Relaxed structures: P63/mmc La(0001) on I4/mcm W5Si3(110)

8 cells of La(0001) on 3 of W5Si3(110), with [1-540] along [1-13]; the film is strained by +4.5% and −1.5% in the plane and −1.5% along its normal. The learned potential PET-MAD placed the film on the substrate, for up to three pairs of terminations. DFT then relaxed up to 6 Å on each side of the interface, with the rest of the substrate held and the rest of the film rigid, and the same atoms of each slab alone.

The strained slab of P63/mmc La(0001) alone (La32), relaxed in r2SCAN+rVV10:
32
Lattice="7.388 6.785 0 -7.388 6.785 0 0 0 22.4" pbc="T T F"
La -2.981 2.837 6.974
La 0.702 2.833 6.986
La -4.846 6.258 6.986
La -1.139 6.271 6.976
La 2.539 6.261 6.981
La 6.258 6.277 6.991
La -2.985 9.603 6.976
La 0.701 9.616 6.983
La -2.985 5.047 9.733
La 0.721 5.052 9.739
La 4.401 5.053 9.716
La -4.827 8.438 9.744
La 0.714 11.829 9.738
La -1.131 1.652 9.769
La -1.129 8.435 9.757
La 2.569 8.446 9.751
La -1.197 3.873 12.784
La 2.497 3.873 12.784
La -6.738 7.265 12.784
La -3.044 7.265 12.784
La 0.65 7.265 12.784
La 4.344 7.265 12.784
La -1.197 10.658 12.784
La 2.497 10.658 12.784
La -1.208 1.685 15.524
La -3.055 5.078 15.524
La 0.639 5.078 15.524
La 4.333 5.078 15.524
La -4.902 8.47 15.524
La -1.208 8.47 15.524
La 2.486 8.47 15.524
La 0.639 11.863 15.524

The interface (La32Si36W60), relaxed in r2SCAN+rVV10:
128
Lattice="7.388 6.785 0 -7.388 6.785 0 0 0 38.4" pbc="T T F"
Si -6.156 6.786 7.324
Si -1.23 6.786 7.324
Si 3.695 6.786 7.324
Si -2.458 3.392 8.271
Si 2.467 3.392 8.271
Si 0.005 10.177 8.271
W 0.03 2.014 8.379
W -4.96 4.77 8.38
W -0.035 4.77 8.38
W 4.89 4.77 8.38
W -2.433 8.799 8.379
W 2.493 8.799 8.379
W -2.555 5.763 9.263
W 2.37 5.763 9.263
W -4.829 7.807 9.262
W 0.096 7.807 9.262
W 5.022 7.807 9.262
W -0.092 12.548 9.263
Si 0.02 1.097 10.674
W -1.234 3.404 10.689
W 1.239 3.382 10.685
W 3.691 3.404 10.689
Si -4.94 5.69 10.673
Si -0.015 5.69 10.673
Si 4.91 5.69 10.673
Si -2.443 7.882 10.674
Si 2.482 7.882 10.674
W -1.224 10.167 10.685
W 1.228 10.189 10.689
W 3.702 10.167 10.685
W -2.46 5.783 12.016
W 2.466 5.783 12.016
W -4.926 7.787 12.015
W 0 7.787 12.015
W 4.925 7.787 12.015
W 0.003 12.568 12.016
Si -2.463 3.392 12.936
Si 2.463 3.393 12.936
Si 0 10.178 12.936
W 0 2.029 13.048
W -4.925 4.756 13.048
W 0 4.756 13.048
W 4.925 4.756 13.048
W -2.463 8.814 13.048
W 2.463 8.814 13.048
Si -6.157 6.785 14.052
Si -3.694 6.785 14.052
Si -1.231 6.785 14.052
Si 1.231 6.785 14.052
Si 3.694 6.785 14.052
Si 6.157 6.785 14.052
W -2.463 4.756 15.056
W 2.463 4.756 15.056
W -4.925 8.814 15.056
W 0 8.814 15.056
W 4.925 8.814 15.056
W 0 11.541 15.056
Si 0.011 3.391 15.167
Si -2.476 10.175 15.156
Si 2.475 10.181 15.163
W 0.006 1.018 16.1
W -4.918 5.788 16.091
W -0.004 5.768 16.092
W 4.924 5.77 16.082
W -2.475 7.791 16.09
W 2.467 7.792 16.085
W -1.218 3.364 17.448
Si -2.45 5.662 17.449
Si 2.447 5.686 17.435
Si -0.047 7.879 17.414
Si 4.936 7.868 17.42
W -3.688 10.176 17.442
W -1.241 10.205 17.419
W 1.247 10.164 17.431
Si 0.033 12.489 17.405
W -3.698 3.399 17.453
W 1.225 3.406 17.46
Si -4.941 7.903 17.471
W -4.936 5.773 18.811
W -0.061 5.791 18.846
W 4.852 5.761 18.839
W -2.449 7.773 18.804
W 2.523 7.827 18.797
W 0.062 0.978 18.892
W 0.086 8.876 19.675
W 4.962 8.866 19.705
W -0.083 11.519 19.654
Si 0.027 3.395 19.835
W -2.43 4.745 19.796
W 2.504 4.736 19.755
W -4.915 8.841 19.83
Si -2.44 10.096 19.805
Si 2.481 10.211 19.865
Si 1.219 6.813 20.737
Si 6.079 6.731 20.816
Si -3.703 6.768 20.836
La 1.292 12.263 22.128
La -1.226 7.822 22.154
La 3.182 8.216 22.223
La 4.671 4.757 22.403
La 0.816 4.659 22.542
La -0.464 1.993 22.567
La -2.929 4.717 23.011
La -4.364 8.553 23.2
La 0.129 10.063 25.258
La 1.915 6.683 25.375
La 5.734 6.689 25.393
La 0.06 3.365 25.623
La -5.47 6.596 25.671
La -1.671 6.68 25.691
La 3.758 9.774 25.729
La -3.39 10.212 25.78
La -2.065 1.918 28.609
La 1.629 1.918 28.609
La -3.912 5.311 28.609
La -0.218 5.311 28.609
La 3.476 5.311 28.609
La -2.065 8.703 28.609
La 1.629 8.703 28.609
La -0.218 12.096 28.609
La -0.229 3.123 31.35
La -5.77 6.516 31.35
La -2.076 6.516 31.35
La 1.618 6.516 31.35
La 5.312 6.516 31.35
La -3.923 9.908 31.35
La -0.229 9.908 31.35
La 3.465 9.908 31.35

The interface (La32Si36W60), relaxed in r2SCAN+rVV10:
128
Lattice="7.388 6.785 0 -7.388 6.785 0 0 0 38.4" pbc="T T F"
Si -2.464 3.393 7.594
Si 2.461 3.393 7.594
Si -0.001 10.178 7.594
W 0.002 2.128 7.837
W -4.925 4.659 7.836
W 0.001 4.659 7.836
W 4.926 4.659 7.836
W -2.46 8.913 7.837
W 2.465 8.913 7.837
W -2.459 5.706 8.672
W 2.466 5.706 8.672
W -4.922 7.869 8.675
W 0.003 7.869 8.675
W 4.928 7.869 8.675
W 0.003 12.491 8.672
W -3.681 3.391 10.04
W -1.239 3.394 10.039
W 1.244 3.392 10.04
W 3.686 3.394 10.039
W -1.219 10.176 10.04
W 1.223 10.179 10.039
Si -0.001 1.072 10.055
Si -4.921 5.714 10.052
Si 0.004 5.714 10.052
Si 4.929 5.714 10.052
Si -2.463 7.857 10.055
Si 2.462 7.857 10.055
W -2.46 5.771 11.374
W 2.465 5.771 11.374
W -4.923 7.799 11.374
W 0.002 7.799 11.374
W 4.927 7.799 11.374
W 0.003 12.556 11.374
Si -2.463 3.392 12.319
Si 2.462 3.392 12.319
Si 0 10.177 12.319
W 0.001 2.033 12.414
W -4.925 4.754 12.413
W 0 4.754 12.413
W 4.926 4.754 12.413
W -2.462 8.818 12.414
W 2.463 8.818 12.414
Si -6.157 6.785 13.418
Si -3.694 6.785 13.418
Si -1.231 6.785 13.418
Si 1.231 6.785 13.418
Si 3.694 6.785 13.418
Si 6.157 6.785 13.418
W -2.463 4.756 14.422
W 2.463 4.756 14.422
W -4.925 8.814 14.422
W 0 8.814 14.422
W 4.925 8.814 14.422
W 0 11.541 14.422
Si 0 3.393 14.534
Si -2.463 10.178 14.534
Si 2.463 10.178 14.534
W 0.003 0.993 15.444
W -4.926 5.783 15.448
W 4.927 5.785 15.447
W 2.46 7.774 15.449
W -0.004 5.794 15.452
W -2.464 7.773 15.455
W -1.226 3.394 16.791
W 1.229 3.392 16.792
Si -2.467 5.67 16.829
Si 2.471 5.668 16.825
Si -4.923 7.875 16.792
Si -0.013 7.897 16.823
Si 4.928 7.884 16.788
W -3.683 10.174 16.814
W -1.238 10.178 16.818
W 1.238 10.175 16.829
W 3.684 10.174 16.82
Si 0.005 12.462 16.797
W 0.012 1.036 18.151
W -4.933 5.724 18.189
W -0.001 5.759 18.186
W 4.942 5.758 18.181
W -2.481 7.809 18.193
W 2.459 7.814 18.172
Si 0 3.42 19.129
W -4.913 8.822 19.107
W 4.905 8.845 19.097
W -0.003 11.533 19.147
W -2.439 4.687 19.192
W 2.462 4.678 19.18
W -0.005 8.871 19.183
Si 2.462 10.137 19.245
Si -2.452 10.183 19.201
Si 3.691 6.692 20.237
Si -6.164 6.832 20.218
Si 1.238 6.77 20.246
Si 6.158 6.958 20.231
Si -3.703 6.651 20.253
Si -1.236 6.847 20.257
La 0.246 2.265 21.817
La -3.231 8.903 21.922
La 2.085 11.525 21.965
La -1.762 11.59 21.977
La 4.126 8.7 22.286
La 0.308 8.444 22.516
La 2.19 5.339 22.675
La -1.859 5.399 22.713
La 6.228 7.104 25.029
La -5.029 7.312 25.047
La -3.102 10.534 25.289
La 0.438 3.618 25.377
La -3.194 3.723 25.426
La -1.241 7.274 25.439
La 2.526 7.396 25.368
La 0.4 10.6 25.45
La -1.908 2.283 28.313
La 1.786 2.283 28.313
La -3.755 5.675 28.313
La -0.061 5.675 28.313
La 3.633 5.675 28.313
La -1.908 9.068 28.313
La 1.786 9.068 28.313
La -0.061 12.46 28.313
La -3.767 3.488 31.053
La -0.073 3.488 31.053
La 3.621 3.488 31.053
La -5.614 6.88 31.053
La -1.92 6.88 31.053
La 1.774 6.88 31.053
La 5.468 6.88 31.053
La -0.073 10.273 31.053
